Relaxed structures from a DFT study of gaseous ScH(vinyl)2; name: hydridodivinylscandium

They can include metastable forms and fragments. An ion may have rearranged or come apart. Learned potentials proposed many of the starting structures.

The neutral form of ScH(vinyl)2 (4 C, 7 H and 1 Sc atoms, singlet), relaxed in ωB97X-D3(BJ):
12
pbc="F F F"
Sc 0.574 0.569 0.313
H 1.15 0.237 2.028
C 1.312 -1.544 -0.706
C 1.581 -0.382 -1.307
H 0.895 -1.595 0.327
H 1.48 -2.548 -1.091
H 2.02 -0.412 -2.301
C -1.826 0.796 0.798
C -1.21 1.702 0.035
H -1.265 0.011 1.357
H -2.892 0.711 1.003
H -1.82 2.456 -0.454

The cation of ScH(vinyl)2 (4 C, 7 H and 1 Sc atoms, charge +1, doublet), relaxed in ωB97X-D3(BJ):
12
pbc="F F F"
Sc 0.98 0.687 1.027
H 0.94 -0.306 2.487
C 0.984 -1.089 -0.476
C 0.342 -0.08 -1.17
H 0.512 -1.602 0.368
H 1.837 -1.599 -0.905
H 0.776 0.252 -2.108
C -1.304 0.572 0.595
C -0.744 0.708 -0.661
H -1.209 -0.352 1.174
H -2.082 1.246 0.929
H -1.033 1.566 -1.261

The neutral form of Sc(vinyl)2 (4 C, 6 H and 1 Sc atoms, doublet), relaxed in ωB97X-D3(BJ):
11
pbc="F F F"
Sc 0.524 -0.269 0.458
C -1.599 -1.502 0.441
C -1.092 -1.106 1.617
H -2.559 -1.978 0.248
H -1.04 -1.399 -0.522
H -1.709 -1.289 2.494
C 1.32 1.294 -1.26
C 1.649 1.52 0.02
H 1.515 1.925 -2.126
H 0.8 0.362 -1.594
H 2.189 2.442 0.224

The cation of Sc(vinyl)2 (4 C, 6 H and 1 Sc atoms, charge +1, singlet), relaxed in ωB97X-D3(BJ):
11
pbc="F F F"
Sc 0.988 0.315 -0.507
C -0.369 1.891 0.62
C -0.684 1.499 -0.615
H 0.447 1.406 1.216
H -0.853 2.647 1.231
H -1.524 1.935 -1.144
C 0.245 -1.932 -0.556
C 0.836 -1.446 0.536
H -0.042 -1.286 -1.425
H -0.085 -2.949 -0.746
H 1.041 -2.08 1.391

The anion of Sc(vinyl)2 (4 C, 6 H and 1 Sc atoms, charge -1, singlet), relaxed in ωB97X-D3(BJ):
11
pbc="F F F"
Sc -0.136 -0.194 -0.572
C -2.038 -1.99 0.822
C -1.153 -1.065 1.217
H -2.676 -2.574 1.494
H -2.183 -2.228 -0.238
H -1.1 -0.917 2.301
C 1.879 1.781 -1.437
C 1.402 1.392 -0.246
H 2.647 2.549 -1.584
H 1.518 1.338 -2.372
H 1.841 1.908 0.614

The neutral form of ScH(vinyl) (2 C, 4 H and 1 Sc atoms, doublet), relaxed in ωB97X-D3(BJ):
7
pbc="F F F"
Sc 1.402 -0.618 -0.128
H 2.634 -1.782 -0.873
C -0.621 0.713 0.497
C -0.675 -0.223 -0.454
H -1.427 1.353 0.853
H 0.318 0.943 1.053
H -1.63 -0.386 -0.947

The cation of ScH(vinyl) (2 C, 4 H and 1 Sc atoms, charge +1, singlet), relaxed in ωB97X-D3(BJ):
7
pbc="F F F"
Sc 1.116 -1.157 0.286
H 2.343 -0.242 -0.559
C -0.441 0.585 0.22
C -0.776 -0.632 -0.208
H -1.074 1.464 0.307
H 0.61 0.86 0.494
H -1.779 -0.877 -0.54

The anion of ScH(vinyl) (2 C, 4 H and 1 Sc atoms, charge -1, singlet), relaxed in ωB97X-D3(BJ):
7
pbc="F F F"
Sc 1.631 -0.631 -0.003
H 2.511 -1.924 -1.083
C -0.706 0.766 0.54
C -0.514 -0.178 -0.391
H -1.642 1.303 0.727
H 0.106 1.081 1.215
H -1.386 -0.418 -1.005
